Relaxed point defects in SiTi4Al3 (P4/mmm)

Each is one defect in a periodic cell, named by the atoms that it adds and removes. Nearby atoms may have rearranged, and its site needn't be the most stable one. Unless it was free, the lattice is the bulk crystal's, which may come from another functional.

One Ti vacancy (Al36Si12Ti47, net moment 1.8 μB), relaxed in r2SCAN:
95
Lattice="0 -8.373 16.0061 5.582 0 -16.0061 0 0 32.0121" pbc="T T T"
Al 5.575 -0.006 -12.086
Al 5.577 -0.002 -7.998
Ti 4.186 -1.394 -5.984
Al 5.568 -5.57 -3.92
Al 5.579 -2.79 -3.905
Al 2.805 -0.012 -3.92
Ti 4.191 -4.193 -1.784
Ti 4.182 -1.389 -1.784
Si 2.754 -2.78 0.007
Ti 4.253 -6.977 1.812
Ti 4.205 -4.201 1.782
Ti 4.168 -1.381 1.782
Ti 1.395 -1.294 1.807
Al 2.806 -5.572 3.893
Al 5.575 -5.576 3.92
Al 2.796 -2.774 3.899
Al 5.577 -2.808 3.899
Al 2.798 -0.006 3.92
Al 5.567 -0.01 3.893
Ti 4.184 -6.977 5.963
Ti 1.395 -4.183 5.974
Ti 4.182 -4.179 6
Ti 1.395 -1.387 5.981
Ti 4.191 -1.403 6
Al 2.786 -8.366 8.014
Al 2.786 -5.589 8.014
Al 5.577 -5.58 8.008
Al 0.006 -2.789 8.013
Al 2.785 -2.789 8.013
Al 2.796 -0.002 8.008
Ti 4.192 -6.977 10.029
Ti 1.395 -4.181 10.026
Ti 4.186 -4.188 10.022
Ti 1.395 -1.395 10.024
Ti 4.187 -1.394 10.022
Ti 1.395 -6.977 10.055
Al 2.805 -5.57 12.086
Al 2.794 -2.79 12.101
Al 5.579 -2.792 12.101
Al 0.002 -0.001 12.1
Al 2.789 -0.001 12.1
Al 5.568 -0.012 12.086
Ti 1.395 -6.977 14.078
Ti 4.174 -6.977 14.201
Ti 1.395 -4.217 14.194
Ti 4.182 -4.193 14.222
Ti 1.395 -1.404 14.196
Ti 4.191 -1.389 14.222
Si 0.052 -8.312 16.017
Si 2.739 -8.312 16.017
Si 0.052 -5.643 16.017
Si 2.739 -5.643 16.017
Si 0.037 -2.802 16.013
Si 2.754 -2.802 16.013
Ti 4.12 -6.977 17.818
Ti 1.395 -4.288 17.813
Ti 4.168 -4.201 17.788
Ti 1.395 -1.419 17.833
Ti 4.205 -1.381 17.788
Al 2.798 -5.576 19.926
Al 5.567 -5.572 19.899
Al 2.796 -2.808 19.905
Al 5.577 -2.774 19.905
Al 2.806 -0.01 19.899
Ti 1.395 -6.977 22.008
Ti 4.189 -6.977 21.969
Ti 1.395 -4.195 21.987
Ti 4.191 -4.179 22.006
Ti 1.395 -1.399 21.98
Ti 4.182 -1.403 22.006
Al 2.796 -5.58 24.014
Al 0.006 -2.793 24.019
Al 2.785 -2.793 24.019
Ti 1.395 -6.977 26.022
Ti 4.181 -6.977 26.035
Ti 1.395 -4.187 26.03
Ti 4.187 -4.188 26.028
Ti 1.395 -1.401 26.032
Al 0.002 -5.581 28.106
Al 2.789 -5.581 28.106
Al 2.794 -2.792 28.107
Ti 1.395 -6.977 30.202
Ti 4.199 -6.977 30.207
Ti 1.395 -4.178 30.202
Ti 1.395 -1.365 30.2
Si 0.012 -8.354 32.026
Si 2.779 -8.354 32.026
Si 0.012 -5.601 32.026
Si 2.779 -5.601 32.026
Si 0.037 -2.78 32.019
Ti 1.395 -4.163 33.839
Ti 1.395 -6.977 33.853
Ti 1.395 -6.977 37.967
Al 0.005 -8.366 40.026
Al 0.005 -5.589 40.026

One Al vacancy (Al35Si12Ti48, net moment 3.1 μB), relaxed in r2SCAN:
95
Lattice="0 -8.373 16.0061 5.582 0 -16.0061 0 0 32.0121" pbc="T T T"
Ti 5.498 -0.082 -12.227
Al 5.58 -0.004 -8.027
Ti 4.195 -1.398 -5.98
Al 2.777 0 -3.913
Al 5.578 -0.002 -3.899
Ti 4.192 -4.198 -1.832
Ti 4.186 -1.396 -1.842
Si 5.549 -5.569 0.002
Si 2.831 -2.786 -0.005
Si 5.565 -2.767 -0.007
Si 2.836 -0.01 0.006
Si 5.552 -0.023 -0.014
Ti 4.132 -7.017 1.811
Ti 4.187 -4.186 1.819
Ti 1.402 -1.447 1.802
Ti 4.227 -1.394 1.839
Al 2.775 -5.598 3.882
Al 2.799 -2.805 3.881
Ti 4.172 -6.987 5.93
Ti 1.38 -1.405 5.899
Ti 4.184 -1.399 5.937
Ti 1.42 -4.214 5.991
Ti 4.193 -4.191 5.961
Al 2.797 -5.591 8.003
Al 0.003 -2.786 7.991
Al 2.795 -2.782 7.99
Al 5.568 -2.799 7.999
Al 2.774 -0.008 7.978
Al 5.56 -0.007 8
Ti 1.387 -6.981 10.002
Ti 4.185 -6.981 10.031
Ti 1.396 -4.184 10.017
Ti 4.188 -4.198 10.015
Ti 1.39 -1.395 10.039
Ti 4.171 -1.398 10.034
Al 0.002 -5.594 12.094
Al 2.779 -5.587 12.093
Al 0 -2.799 12.102
Al 2.782 -2.803 12.087
Ti 4.197 -1.392 14.08
Ti 1.38 -6.988 14.231
Ti 4.176 -6.967 14.166
Ti 1.406 -4.181 14.217
Ti 4.187 -4.156 14.174
Ti 1.414 -1.398 14.189
Si 2.837 -5.565 16.004
Si 5.526 -5.569 15.986
Si 2.866 -2.721 16.004
Si 5.531 -2.738 16.01
Si 2.851 -0.062 16.006
Si 5.512 -0.076 16.059
Ti 1.403 -6.961 17.78
Ti 4.194 -6.945 17.83
Ti 1.426 -4.139 17.776
Ti 4.2 -4.082 17.807
Ti 1.469 -1.387 17.793
Al 2.758 -8.367 19.871
Al 0.006 -5.608 19.873
Al 2.791 -5.553 19.886
Al 0.025 -2.801 19.895
Al 2.815 -2.765 19.908
Ti 1.369 -6.996 21.898
Ti 4.174 -6.969 21.965
Ti 1.398 -4.187 21.989
Ti 4.19 -4.188 21.98
Ti 1.379 -1.406 21.985
Ti 4.19 -1.4 21.963
Al 0.001 -5.597 23.994
Al 2.776 -5.593 23.99
Al 5.569 -5.584 24.008
Al 2.796 -2.799 24.003
Al 2.792 -0.001 24.004
Ti 1.39 -6.985 26.045
Ti 4.174 -6.976 26.01
Ti 1.394 -4.195 26.012
Ti 4.185 -4.188 26.021
Ti 1.398 -1.402 26.01
Al 2.785 -8.363 28.098
Al 0.003 -5.577 28.103
Al 2.789 -5.583 28.102
Al 0.015 -2.797 28.081
Al 2.786 -2.794 28.096
Ti 1.396 -6.988 30.216
Ti 4.188 -7.01 30.204
Ti 1.391 -4.178 30.216
Ti 1.383 -1.391 30.218
Si 2.825 -5.583 31.995
Ti 1.369 -6.997 33.76
Ti 1.392 -4.216 33.765
Al 0.002 -8.366 35.906
Al 2.71 -8.34 35.939
Al 0.001 -5.578 35.902
Al 0.045 -2.862 35.925
Ti 1.358 -6.974 38.019
Al 0.011 -8.363 44.09

One Si vacancy (Al36Si11Ti48), relaxed in r2SCAN:
95
Lattice="0 -8.373 16.0061 5.582 0 -16.0061 0 0 32.0121" pbc="T T T"
Al 2.791 0 -8.003
Ti 4.183 -1.395 -5.977
Al 2.787 0 -3.895
Ti 4.185 -4.18 -1.833
Ti 4.198 -1.402 -1.828
Si 2.809 -2.818 0
Si 2.811 0 0
Ti 4.18 -6.971 1.762
Ti 4.185 -4.18 1.833
Ti 1.402 -1.402 1.762
Ti 4.198 -1.402 1.828
Al 0 0 3.846
Al 2.796 -5.587 3.909
Al 2.786 -2.786 3.909
Al 2.787 0 3.895
Ti 4.192 -6.985 5.966
Ti 1.395 -4.184 5.981
Ti 4.187 -4.189 5.981
Ti 1.39 -1.388 5.966
Ti 4.183 -1.395 5.977
Al 2.791 -5.586 8.003
Al 0 -2.788 8.002
Al 2.791 -2.787 8.003
Al 0 0 8.004
Al 2.791 0 8.003
Ti 1.39 -6.985 10.04
Ti 4.183 -6.978 10.029
Ti 1.395 -4.189 10.025
Ti 4.187 -4.184 10.025
Ti 1.399 -1.395 10.029
Ti 4.192 -1.388 10.04
Al 0 -5.589 12.108
Al 2.786 -5.587 12.097
Al 0 -2.794 12.085
Al 2.796 -2.786 12.097
Al 0 0 12.087
Al 2.795 0 12.111
Ti 1.402 -6.971 14.244
Ti 4.198 -6.971 14.178
Ti 1.397 -4.18 14.173
Ti 4.185 -4.193 14.173
Ti 1.384 -1.402 14.178
Ti 4.18 -1.402 14.244
Si 0 -5.567 16.006
Si 2.809 -5.555 16.006
Si 0 -2.803 16.006
Si 2.773 -2.818 16.006
Si 0 0 16.006
Si 2.771 0 16.006
Ti 1.402 -6.971 17.768
Ti 4.198 -6.971 17.834
Ti 1.397 -4.18 17.839
Ti 4.185 -4.193 17.839
Ti 1.384 -1.402 17.834
Ti 4.18 -1.402 17.768
Al 0 -5.589 19.904
Al 2.786 -5.587 19.915
Al 0 -2.794 19.927
Al 2.796 -2.786 19.915
Al 0 0 19.925
Al 2.795 0 19.901
Ti 1.39 -6.985 21.972
Ti 4.183 -6.978 21.983
Ti 1.395 -4.189 21.987
Ti 4.187 -4.184 21.987
Ti 1.399 -1.395 21.983
Ti 4.192 -1.388 21.972
Al 0 -5.585 24.008
Al 2.791 -5.586 24.009
Al 0 -2.788 24.01
Al 2.791 -2.787 24.009
Al 0 0 24.008
Ti 1.399 -6.978 26.035
Ti 4.192 -6.985 26.047
Ti 1.395 -4.184 26.031
Ti 4.187 -4.189 26.031
Ti 1.39 -1.388 26.047
Al 0 -5.579 28.091
Al 2.796 -5.587 28.103
Al 0 -2.784 28.114
Al 2.786 -2.786 28.103
Al 0 0 28.166
Ti 1.384 -6.971 30.185
Ti 4.18 -6.971 30.25
Ti 1.397 -4.193 30.18
Ti 1.402 -1.402 30.25
Si 0 -5.57 32.012
Si 2.773 -5.555 32.012
Si 0 -2.806 32.012
Ti 1.384 -6.971 33.84
Ti 1.397 -4.193 33.845
Al 0 -5.579 35.933
Al 0 -2.784 35.91
Ti 1.399 -6.978 37.989
Al 0 -5.585 40.016
